Relaxed surfaces of Sc4ZrN4 (I4/m)

Miller indices refer to the conventional cell with roughly a = 7.2 Å, c = 4.5 Å. A slab's termination, or an adsorbate's site, needn't be the most stable one. Unless it was free, the lattice is the bulk crystal's, which may come from another functional.

A (001) slab with O added as an adsorbate (N16OSc16Zr4), relaxed in RPBE with the first 18 atoms held:
37
Lattice="7.2605 0 0 0 7.2605 0 0 0 21.8279" pbc="T T F"
Zr 0 0 6.213
N 5.13 0.71 6.244
N 0.71 2.131 6.244
N 6.55 5.13 6.244
N 2.131 6.55 6.244
Sc 2.826 1.342 6.332
Sc 5.919 2.826 6.332
Sc 1.342 4.434 6.332
Sc 4.434 5.919 6.332
Sc 4.997 0.786 8.549
N 2.903 1.448 8.495
Sc 0.786 2.263 8.549
N 5.813 2.903 8.495
Zr 3.63 3.63 8.49
N 1.448 4.358 8.495
Sc 6.475 4.997 8.549
N 4.358 5.813 8.495
Sc 2.263 6.475 8.549
Zr 0 0 10.84
N 5.085 0.724 10.839
Sc 2.86 1.376 10.777
N 0.724 2.175 10.839
Sc 5.884 2.861 10.777
Sc 1.376 4.4 10.777
N 6.536 5.085 10.839
Sc 4.4 5.885 10.777
N 2.175 6.536 10.839
O 0 0 13.047
Sc 5.019 0.779 12.982
Sc 0.779 2.241 12.982
Sc 6.481 5.019 12.982
Sc 2.242 6.481 12.982
N 2.919 1.499 13.082
N 5.762 2.92 13.082
Zr 3.63 3.63 13.127
N 1.499 4.341 13.082
N 4.341 5.762 13.082
